Relaxed structures: amorphous Al0.6Ho0.4O1.5 on GaN

The learned potential PET-MAD made the insulator by melting and quenching. DFT then relaxed each cell, the stacks only partly.

A periodic stack with two interfaces, and hydrogen caps where the channel is cut (Al29Ga120H18Ho19N120O81), relaxed in r2SCAN:
387
Lattice="9.5674 5.5237 0 -9.5674 5.5237 0 0 0 46.1833" pbc="T T T"
Ga -1.658 2.775 0.036
Ga -0.081 5.507 0.026
Ga 4.772 8.277 0.006
Ga -1.638 8.302 0.064
Ga 3.159 5.549 0.362
N 3.144 1.859 0.557
N -4.815 4.608 0.605
N -1.689 4.631 0.643
N 7.936 4.632 0.64
N -0.038 7.353 0.638
N 1.531 10.122 0.58
N -0.022 1.89 0.667
N 1.559 4.614 0.655
N 4.768 4.648 0.661
N -3.231 7.394 0.69
N 3.127 7.404 0.656
N 6.338 7.364 0.676
Ga 3.182 1.845 2.546
Ga -0.001 1.846 2.592
Ga -4.782 4.609 2.572
Ga -1.616 4.606 2.59
Ga 1.573 4.588 2.63
Ga 4.805 4.599 2.626
Ga 7.969 4.611 2.586
Ga -3.193 7.364 2.606
Ga -0.003 7.365 2.588
Ga 3.181 7.393 2.63
Ga 6.376 7.363 2.598
Ga 1.583 10.128 2.56
N 0 0 3.237
N -4.784 2.762 3.237
N -1.595 2.762 3.237
N 1.595 2.762 3.237
N 4.784 2.762 3.237
N -6.378 5.524 3.237
N -3.189 5.524 3.237
N 0 5.524 3.237
N 3.189 5.524 3.237
N 6.378 5.524 3.237
N -1.595 8.286 3.237
N 1.595 8.286 3.237
Ga 0 0 5.194
Ga -4.784 2.762 5.194
Ga -1.595 2.762 5.194
Ga 1.595 2.762 5.194
Ga 4.784 2.762 5.194
Ga -6.378 5.524 5.194
Ga -3.189 5.524 5.194
Ga 0 5.524 5.194
Ga 3.189 5.524 5.194
Ga 6.378 5.524 5.194
Ga -1.595 8.286 5.194
Ga 1.595 8.286 5.194
N -3.189 1.841 5.835
N 0 1.841 5.835
N 3.189 1.841 5.835
N -7.973 4.603 5.835
N -4.784 4.603 5.835
N -1.595 4.603 5.835
N 1.595 4.603 5.835
N 4.784 4.603 5.835
N 7.973 4.603 5.835
N -3.189 7.365 5.835
N 0 7.365 5.835
N 3.189 7.365 5.835
Ga -3.189 1.841 7.792
Ga 0 1.841 7.792
Ga 3.189 1.841 7.792
Ga -7.973 4.603 7.792
Ga -4.784 4.603 7.792
Ga -1.595 4.603 7.792
Ga 1.595 4.603 7.792
Ga 4.784 4.603 7.792
Ga 7.973 4.603 7.792
Ga -3.189 7.365 7.792
Ga 0 7.365 7.792
Ga 3.189 7.365 7.792
N 0 0 8.432
N -4.784 2.762 8.432
N -1.595 2.762 8.432
N 1.595 2.762 8.432
N 4.784 2.762 8.432
N -6.378 5.524 8.432
N -3.189 5.524 8.432
N 0 5.524 8.432
N 3.189 5.524 8.432
N 6.378 5.524 8.432
N -1.595 8.286 8.432
N 1.595 8.286 8.432
Ga 0 0 10.389
Ga -4.784 2.762 10.389
Ga -1.595 2.762 10.389
Ga 1.595 2.762 10.389
Ga 4.784 2.762 10.389
Ga -6.378 5.524 10.389
Ga -3.189 5.524 10.389
Ga 0 5.524 10.389
Ga 3.189 5.524 10.389
Ga 6.378 5.524 10.389
Ga -1.595 8.286 10.389
Ga 1.595 8.286 10.389
N -3.189 1.841 11.029
N 0 1.841 11.029
N 3.189 1.841 11.029
N -7.973 4.603 11.029
N -4.784 4.603 11.029
N -1.595 4.603 11.029
N 1.595 4.603 11.029
N 4.784 4.603 11.029
N 7.973 4.603 11.029
N -3.189 7.365 11.029
N 0 7.365 11.029
N 3.189 7.365 11.029
H -3.189 1.841 12.049
H 0 1.841 12.049
H 3.189 1.841 12.049
H -7.973 4.603 12.049
H -1.595 4.603 12.049
H 4.784 4.603 12.049
H -3.189 7.365 12.049
H 0 7.365 12.049
H 3.189 7.365 12.049
H -3.189 1.841 16.009
H 0 1.841 16.009
H 3.189 1.841 16.009
H -7.973 4.603 16.009
H -1.595 4.603 16.009
H 4.784 4.603 16.009
H -3.189 7.365 16.009
H 0 7.365 16.009
H 3.189 7.365 16.009
N -3.189 1.841 17.029
N 0 1.841 17.029
N 3.189 1.841 17.029
N -7.973 4.603 17.029
N -4.784 4.603 17.029
N -1.595 4.603 17.029
N 1.595 4.603 17.029
N 4.784 4.603 17.029
N 7.973 4.603 17.029
N -3.189 7.365 17.029
N 0 7.365 17.029
N 3.189 7.365 17.029
Ga 0 0 17.669
Ga -4.784 2.762 17.669
Ga -1.595 2.762 17.669
Ga 1.595 2.762 17.669
Ga 4.784 2.762 17.669
Ga -6.378 5.524 17.669
Ga -3.189 5.524 17.669
Ga 0 5.524 17.669
Ga 3.189 5.524 17.669
Ga 6.378 5.524 17.669
Ga -1.595 8.286 17.669
Ga 1.595 8.286 17.669
N 0 0 19.626
N -4.784 2.762 19.626
N -1.595 2.762 19.626
N 1.595 2.762 19.626
N 4.784 2.762 19.626
N -6.378 5.524 19.626
N -3.189 5.524 19.626
N 0 5.524 19.626
N 3.189 5.524 19.626
N 6.378 5.524 19.626
N -1.595 8.286 19.626
N 1.595 8.286 19.626
Ga -3.189 1.841 20.266
Ga 0 1.841 20.266
Ga 3.189 1.841 20.266
Ga -7.973 4.603 20.266
Ga -4.784 4.603 20.266
Ga -1.595 4.603 20.266
Ga 1.595 4.603 20.266
Ga 4.784 4.603 20.266
Ga 7.973 4.603 20.266
Ga -3.189 7.365 20.266
Ga 0 7.365 20.266
Ga 3.189 7.365 20.266
N -3.189 1.841 22.223
N 0 1.841 22.223
N 3.189 1.841 22.223
N -7.973 4.603 22.223
N -4.784 4.603 22.223
N -1.595 4.603 22.223
N 1.595 4.603 22.223
N 4.784 4.603 22.223
N 7.973 4.603 22.223
N -3.189 7.365 22.223
N 0 7.365 22.223
N 3.189 7.365 22.223
Ga 0 0 22.863
Ga -4.784 2.762 22.863
Ga -1.595 2.762 22.863
Ga 1.595 2.762 22.863
Ga 4.784 2.762 22.863
Ga -6.378 5.524 22.863
Ga -3.189 5.524 22.863
Ga 0 5.524 22.863
Ga 3.189 5.524 22.863
Ga 6.378 5.524 22.863
Ga -1.595 8.286 22.863
Ga 1.595 8.286 22.863
N 0 0 24.82
N -4.784 2.762 24.82
N -1.595 2.762 24.82
N 1.595 2.762 24.82
N 4.784 2.762 24.82
N -6.378 5.524 24.82
N -3.189 5.524 24.82
N 0 5.524 24.82
N 3.189 5.524 24.82
N 6.378 5.524 24.82
N -1.595 8.286 24.82
N 1.595 8.286 24.82
Ga 1.602 4.607 25.424
Ga -1.581 10.131 25.44
Ga -3.19 1.847 25.475
Ga -0.014 1.837 25.456
Ga -7.963 4.597 25.489
Ga -4.787 4.618 25.488
Ga -1.593 4.589 25.47
Ga 4.796 4.582 25.496
Ga -6.355 7.357 25.48
Ga -3.186 7.363 25.478
Ga 0.018 7.368 25.47
Ga 3.183 7.369 25.507
N 1.653 4.593 27.333
N -0.01 1.821 27.405
N -1.556 4.53 27.417
N -7.927 4.583 27.427
N -4.766 4.654 27.434
N -3.115 7.341 27.431
N 0.065 7.344 27.401
N -6.308 7.352 27.429
N 6.378 7.364 27.429
N -1.517 10.138 27.361
N 4.872 4.52 27.465
N 3.205 7.349 27.491
Ga 1.63 2.76 27.905
Ga -9.507 5.518 28.035
Ga 0.056 5.482 27.965
Ga 3.249 5.469 28.03
Ga 6.463 5.508 28.001
Ga -1.523 8.302 27.981
Ga -1.583 2.703 28.119
Ga -4.785 2.796 28.067
Ga -3.117 5.51 28.064
Ga -6.375 5.531 28.151
Ga -4.701 8.17 28.191
Ga 1.616 8.28 28.205
O 1.485 2.66 29.695
O -4.706 3.212 29.848
O 3.325 5.11 29.815
O 0.181 5.392 29.775
O 6.712 5.433 29.819
O -1.26 8.461 29.781
O -2.805 5.388 29.904
O -9.356 5.562 29.952
O -6.646 5.715 29.989
O 1.493 8.547 30.04
O -1.949 2.538 30.086
O -4.408 7.924 30.084
Al -3.172 3.762 30.502
Al 1.541 1.159 30.612
Al 0.043 9.406 30.607
Ho 5.091 4.461 30.927
Ho 1.668 4.45 30.987
Ho -0.989 6.663 31.026
Al 7.262 6.538 31.085
Ho -5.929 4.206 31.549
Al -4.022 7.124 31.733
O 1.497 2.192 32.1
O 5.776 6.255 32.069
O -3.603 3.791 32.184
O 8.484 6.078 32.243
O -0.454 8.65 32.154
O 0.639 5.872 32.448
O -2.577 6.308 32.427
O 3.424 4.78 32.509
O -5.377 6.317 32.479
O 3.292 7.735 32.518
O -7.681 4.615 32.72
O -3.985 8.648 32.679
Al 4.258 6.367 32.962
Al -2.695 4.774 33.309
Ho 1.303 7.944 33.318
Ho 3.289 2.658 33.355
O -1.067 4.094 33.643
Ho -0.151 1.986 33.678
Ho -1.611 9.853 33.783
Al 0.427 5.019 34
O 1.462 3.679 34.537
Al -7.811 4.914 34.454
O 4.507 6.439 34.703
O 0.256 9.553 34.692
O -3.598 4.867 34.791
O 8.016 6.32 34.8
O 1.794 1.103 34.861
O 0.684 6.449 35.029
O 2.755 9.029 35.112
O -1.952 7.711 35.24
O 3.832 2.876 35.499
Ho -4.586 3.015 35.571
Ho -3.926 6.925 35.6
Al 1.95 2.482 36.093
Al -0.607 7.002 36.139
Ho 3.735 5.082 36.187
Al -1.481 1.264 36.478
O -0.08 2.497 36.546
Al 2.135 8.395 36.679
O -3.013 2.131 36.863
O -0.986 5.423 37
O -4.84 5.081 37.105
O 3.537 7.398 37.141
O 1.871 4.123 37.225
O 0.389 8.089 37.201
O -7.698 4.528 37.331
O 8.449 5.313 37.317
Al 0.066 4.058 37.393
O 5.345 4.674 37.548
O 2.6 1.663 37.662
O -3.345 7.357 37.651
Al 0.155 9.829 37.761
Al -6.352 5.543 37.858
Ho -2.936 5.332 38.351
Al -3.686 8.83 38.536
Ho 5.393 6.799 38.582
Ho 2.514 3.212 39.244
O -0.057 3.838 39.203
O -3.611 3.36 39.557
O -6.413 4.964 39.556
O 7.327 6.451 39.632
O 0.198 10.224 39.565
O 4.596 2.84 39.726
O 3.98 5.497 39.654
O -2.235 8.975 39.7
O -1.358 6.192 39.825
O -4.086 5.799 40.126
Al 8.086 5.006 40.185
Al -7.923 5.354 40.345
Al -4.972 4.189 40.411
Al -0.044 5.184 40.353
O 1.748 1.593 40.597
Ho -1.852 2.663 40.743
O 1.552 5.76 40.808
Al 3.204 6.433 40.82
Al -1.685 7.609 40.777
O 3.518 8.17 40.752
Al -4.567 7.224 40.97
O -0.281 7.677 41.84
O -3.067 7.638 41.929
O -0.44 4.558 41.981
O -7.974 4.735 42.034
O 8.11 5.117 41.961
O -4.802 4.398 42.213
O 6.469 7.289 42.277
O -0.394 2.042 42.389
O -5.615 6.99 42.354
O 3.516 6.385 42.646
Ho 1.731 1.323 42.819
Ho 0.919 6.227 42.909
Ho 3.105 8.756 42.87
Ho -0.219 9.402 43.152
Al -1.674 1.051 43.291
Al -4.961 5.69 43.341
Al 5.204 6.732 43.341
Al -0.321 3.53 43.516
Al -3.197 7.775 43.7
O 1.397 8.07 44.244
O -0.217 0.222 44.331
O 1.311 2.947 44.259
O -6.412 5.329 44.299
O 6.412 5.803 44.3
O -3.533 6.056 44.314
O -1.63 2.699 44.411
O 5.045 3.098 44.405
O -0.12 5.16 44.424
O 4.573 8.011 44.403
O -1.67 8.27 44.404
Ga 1.535 2.795 46.091
Ga 4.76 2.808 46.146
Ga 6.361 5.548 46.127
Ga 1.522 8.267 46.114
Ga -0.064 0.074 46.168
Ga -6.426 5.508 46.151
Ga -3.253 5.593 46.152

A periodic stack with two interfaces, and hydrogen caps where the channel is cut (Al29Ga120H18Ho19N120O81), relaxed in r2SCAN:
387
Lattice="9.5674 5.5237 0 -9.5674 5.5237 0 0 0 47.2424" pbc="T T T"
Ga -0.067 5.544 0.008
Ga -1.606 8.346 0.024
Ga 6.372 5.507 0.09
Ga -3.225 5.552 0.122
Ga 1.589 8.294 0.074
Ga -4.789 2.781 0.32
N -3.164 1.868 0.598
N -0.001 1.86 0.56
N 1.555 4.609 0.558
N -6.395 7.345 0.616
N 3.201 7.319 0.618
N -7.979 4.611 0.653
N -4.827 4.614 0.699
N -1.616 4.604 0.676
N 4.778 4.573 0.673
N 7.986 4.64 0.691
N -3.174 7.395 0.671
N -0.023 7.368 0.67
Ga 0.007 1.844 2.539
Ga 1.586 4.597 2.546
Ga -3.164 1.839 2.614
Ga 3.184 1.84 2.559
Ga -7.974 4.615 2.583
Ga -4.798 4.625 2.643
Ga -1.591 4.6 2.606
Ga 4.78 4.591 2.596
Ga 3.175 7.345 2.617
Ga -3.187 7.382 2.603
Ga -0.011 7.363 2.603
Ga -1.582 10.129 2.609
N 0 0 3.237
N -4.784 2.762 3.237
N -1.595 2.762 3.237
N 1.595 2.762 3.237
N 4.784 2.762 3.237
N -6.378 5.524 3.237
N -3.189 5.524 3.237
N 0 5.524 3.237
N 3.189 5.524 3.237
N 6.378 5.524 3.237
N -1.595 8.286 3.237
N 1.595 8.286 3.237
Ga 0 0 5.194
Ga -4.784 2.762 5.194
Ga -1.595 2.762 5.194
Ga 1.595 2.762 5.194
Ga 4.784 2.762 5.194
Ga -6.378 5.524 5.194
Ga -3.189 5.524 5.194
Ga 0 5.524 5.194
Ga 3.189 5.524 5.194
Ga 6.378 5.524 5.194
Ga -1.595 8.286 5.194
Ga 1.595 8.286 5.194
N -3.189 1.841 5.835
N 0 1.841 5.835
N 3.189 1.841 5.835
N -7.973 4.603 5.835
N -4.784 4.603 5.835
N -1.595 4.603 5.835
N 1.595 4.603 5.835
N 4.784 4.603 5.835
N 7.973 4.603 5.835
N -3.189 7.365 5.835
N 0 7.365 5.835
N 3.189 7.365 5.835
Ga -3.189 1.841 7.792
Ga 0 1.841 7.792
Ga 3.189 1.841 7.792
Ga -7.973 4.603 7.792
Ga -4.784 4.603 7.792
Ga -1.595 4.603 7.792
Ga 1.595 4.603 7.792
Ga 4.784 4.603 7.792
Ga 7.973 4.603 7.792
Ga -3.189 7.365 7.792
Ga 0 7.365 7.792
Ga 3.189 7.365 7.792
N 0 0 8.432
N -4.784 2.762 8.432
N -1.595 2.762 8.432
N 1.595 2.762 8.432
N 4.784 2.762 8.432
N -6.378 5.524 8.432
N -3.189 5.524 8.432
N 0 5.524 8.432
N 3.189 5.524 8.432
N 6.378 5.524 8.432
N -1.595 8.286 8.432
N 1.595 8.286 8.432
Ga 0 0 10.389
Ga -4.784 2.762 10.389
Ga -1.595 2.762 10.389
Ga 1.595 2.762 10.389
Ga 4.784 2.762 10.389
Ga -6.378 5.524 10.389
Ga -3.189 5.524 10.389
Ga 0 5.524 10.389
Ga 3.189 5.524 10.389
Ga 6.378 5.524 10.389
Ga -1.595 8.286 10.389
Ga 1.595 8.286 10.389
N -3.189 1.841 11.029
N 0 1.841 11.029
N 3.189 1.841 11.029
N -7.973 4.603 11.029
N -4.784 4.603 11.029
N -1.595 4.603 11.029
N 1.595 4.603 11.029
N 4.784 4.603 11.029
N 7.973 4.603 11.029
N -3.189 7.365 11.029
N 0 7.365 11.029
N 3.189 7.365 11.029
H -3.189 1.841 12.049
H 0 1.841 12.049
H 3.189 1.841 12.049
H -7.973 4.603 12.049
H -1.595 4.603 12.049
H 4.784 4.603 12.049
H -3.189 7.365 12.049
H 0 7.365 12.049
H 3.189 7.365 12.049
H -3.189 1.841 16.009
H 0 1.841 16.009
H 3.189 1.841 16.009
H -7.973 4.603 16.009
H -1.595 4.603 16.009
H 4.784 4.603 16.009
H -3.189 7.365 16.009
H 0 7.365 16.009
H 3.189 7.365 16.009
N -3.189 1.841 17.029
N 0 1.841 17.029
N 3.189 1.841 17.029
N -7.973 4.603 17.029
N -4.784 4.603 17.029
N -1.595 4.603 17.029
N 1.595 4.603 17.029
N 4.784 4.603 17.029
N 7.973 4.603 17.029
N -3.189 7.365 17.029
N 0 7.365 17.029
N 3.189 7.365 17.029
Ga 0 0 17.669
Ga -4.784 2.762 17.669
Ga -1.595 2.762 17.669
Ga 1.595 2.762 17.669
Ga 4.784 2.762 17.669
Ga -6.378 5.524 17.669
Ga -3.189 5.524 17.669
Ga 0 5.524 17.669
Ga 3.189 5.524 17.669
Ga 6.378 5.524 17.669
Ga -1.595 8.286 17.669
Ga 1.595 8.286 17.669
N 0 0 19.626
N -4.784 2.762 19.626
N -1.595 2.762 19.626
N 1.595 2.762 19.626
N 4.784 2.762 19.626
N -6.378 5.524 19.626
N -3.189 5.524 19.626
N 0 5.524 19.626
N 3.189 5.524 19.626
N 6.378 5.524 19.626
N -1.595 8.286 19.626
N 1.595 8.286 19.626
Ga -3.189 1.841 20.266
Ga 0 1.841 20.266
Ga 3.189 1.841 20.266
Ga -7.973 4.603 20.266
Ga -4.784 4.603 20.266
Ga -1.595 4.603 20.266
Ga 1.595 4.603 20.266
Ga 4.784 4.603 20.266
Ga 7.973 4.603 20.266
Ga -3.189 7.365 20.266
Ga 0 7.365 20.266
Ga 3.189 7.365 20.266
N -3.189 1.841 22.223
N 0 1.841 22.223
N 3.189 1.841 22.223
N -7.973 4.603 22.223
N -4.784 4.603 22.223
N -1.595 4.603 22.223
N 1.595 4.603 22.223
N 4.784 4.603 22.223
N 7.973 4.603 22.223
N -3.189 7.365 22.223
N 0 7.365 22.223
N 3.189 7.365 22.223
Ga 0 0 22.863
Ga -4.784 2.762 22.863
Ga -1.595 2.762 22.863
Ga 1.595 2.762 22.863
Ga 4.784 2.762 22.863
Ga -6.378 5.524 22.863
Ga -3.189 5.524 22.863
Ga 0 5.524 22.863
Ga 3.189 5.524 22.863
Ga 6.378 5.524 22.863
Ga -1.595 8.286 22.863
Ga 1.595 8.286 22.863
N 0 0 24.82
N -4.784 2.762 24.82
N -1.595 2.762 24.82
N 1.595 2.762 24.82
N 4.784 2.762 24.82
N -6.378 5.524 24.82
N -3.189 5.524 24.82
N 0 5.524 24.82
N 3.189 5.524 24.82
N 6.378 5.524 24.82
N -1.595 8.286 24.82
N 1.595 8.286 24.82
Ga -6.379 7.358 25.438
Ga -3.19 7.374 25.444
Ga -3.186 1.844 25.496
Ga 0.001 1.842 25.466
Ga -7.982 4.608 25.485
Ga -4.781 4.597 25.465
Ga -1.575 4.598 25.471
Ga 1.592 4.609 25.468
Ga 4.783 4.606 25.477
Ga 7.968 4.615 25.464
Ga -0.001 7.361 25.49
Ga 3.187 7.365 25.474
N 0.027 1.861 27.398
N -7.992 4.633 27.436
N -4.752 4.586 27.437
N -1.535 4.597 27.405
N 1.598 4.606 27.417
N 4.764 4.601 27.432
N 7.951 4.655 27.399
N -6.384 7.323 27.372
N -3.198 7.397 27.37
N -0.015 7.369 27.449
N 3.188 7.366 27.413
N -3.183 1.853 27.468
Ga -3.125 5.533 27.947
Ga 1.626 2.757 27.973
Ga 4.735 2.751 28.005
Ga -6.365 5.493 28.032
Ga -1.594 8.346 28.001
Ga -0.029 0.036 28.087
Ga -1.557 2.763 28.105
Ga 0.027 5.539 28.146
Ga 3.165 5.529 28.065
Ga 6.353 5.526 28.111
Ga 1.588 8.305 28.103
Ga 4.772 8.271 28.072
O -2.742 5.827 29.72
O -0.452 0.33 29.847
O -4.877 7.905 29.836
O -1.954 8.593 29.813
O 1.941 2.775 29.867
O -1.303 2.886 29.902
O -6.147 5.473 29.905
O 3.134 5.505 29.948
O 1.647 8.414 29.866
O 0.358 5.469 29.999
O 6.026 5.627 29.964
O 4.568 8.158 29.993
Al -3.212 7.441 30.239
Al 4.568 6.416 30.608
Al 1.607 4.361 30.738
Al -6.57 7.032 30.773
Al -0.063 1.823 30.93
Al -5.607 4.084 30.91
Ho 7.763 4.884 31.232
Ho -1.659 4.618 31.253
O 1.457 0.841 31.526
Ho 1.072 7.466 31.611
O 0.254 3.473 31.734
O -4.242 4.73 31.865
O -3.101 7.398 31.948
O -1.204 1.221 32.214
O 2.76 9.215 32.202
O 2.357 4.642 32.342
O 4.562 6.348 32.338
O -5.695 7.294 32.321
O -0.064 9.287 32.377
O -0.567 6.179 32.516
Al -8.17 4.931 32.613
Al -4.282 6.292 32.679
Ho 4.237 3.913 33.03
O 6.581 4.184 33.455
Ho -1.628 7.849 33.529
O -1.744 3.845 33.566
Al -1.205 2.119 33.7
Ho 0.61 4.606 33.69
Ho 3.776 7.843 33.749
O 1.723 7.123 33.816
O -7.865 5.494 34.207
O -3.375 6.276 34.202
O 0.357 2.461 34.465
Al -2.869 4.652 34.697
O 7.182 6.763 34.698
O -4.356 3.744 34.77
O 3.188 2.734 34.942
O 4.485 5.091 34.949
Al 6.28 5.178 34.88
Al 1.735 1.487 35.05
O -0.821 7.456 35.45
O 1.605 5.047 35.703
Al 3.166 4.288 35.879
Ho 1.303 7.146 35.907
O 3.272 7.979 35.994
O -2.06 4.951 36.261
Al -4.897 3.41 36.4
Al -2.167 1.265 36.469
O 6.914 5.089 36.541
Al -1.831 6.709 36.686
O -7.525 6.624 36.772
O -3.484 2.404 36.949
Ho -5.309 7.14 36.976
O -3.215 7.697 37.095
O -0.716 1.851 37.165
O -5.078 4.896 37.36
O 3.512 3.763 37.484
O -0.601 6.434 37.945
Ho -1.025 3.837 38.021
Ho 0.744 0.812 38.487
Al 5.822 7.537 38.642
Ho 6.648 4.119 38.658
O 5.39 5.906 38.883
Al -5.43 4.518 39.043
Al 2.913 3.422 39.112
O 4.343 8.309 39.147
O 1.136 2.918 39.194
O -2.292 2.622 39.346
O 8.446 5.247 39.266
O -5.402 7.63 39.261
O -7.009 5.05 39.618
Al -1.063 6.584 39.647
O -2.528 7.53 39.842
O -1.212 4.855 40.009
O -4.238 5.179 40.172
O 2.787 4.684 40.319
Al -4.134 6.932 40.328
Ho 4.111 6.482 40.644
O 0.322 6.781 40.69
O 5.969 4.526 40.907
Ho 0.694 4.353 41.063
Ho 7.622 6.128 41.182
Ho -2.769 3.768 41.273
Al -7.025 4.423 41.271
O 2.688 8.121 41.41
O 5.855 7.351 41.578
Al 0.914 8.056 41.681
O -0.833 2.689 41.85
O 0.866 9.858 41.79
O -4.399 7.38 42.016
Al 5.432 3.573 42.229
O -6.316 5.12 42.727
O 1.118 4.076 43.155
O 3.993 4.075 43.231
O -2.731 4.975 43.162
O 8.387 5.819 43.216
O 0.342 7.877 43.29
O 6.497 3.891 43.573
Ho -0.173 2.192 43.854
Ho -4.732 6.114 43.898
Ho 1.57 9.915 44.063
Al 2.481 4.013 44.227
Al 7.824 4.712 44.492
Al 5.096 4.261 44.707
Al -1.965 4.836 44.715
Al -0.058 7.468 44.867
O 1.678 2.756 45.262
O -1.506 3.193 45.305
O -6.388 5.312 45.345
O -0.059 11.001 45.343
O 3.433 5.052 45.398
O -0.535 5.826 45.386
O -4.725 8.142 45.392
O -1.323 8.594 45.435
O 6.378 5.308 45.52
O 1.46 8.158 45.518
O -3.359 5.429 45.578
Ga 1.619 2.744 47.101
Ga -6.409 5.513 47.14
Ga -1.57 2.816 47.157
Ga 3.203 5.455 47.186
Ga -4.792 8.233 47.215
Ga 0.004 11.04 47.187
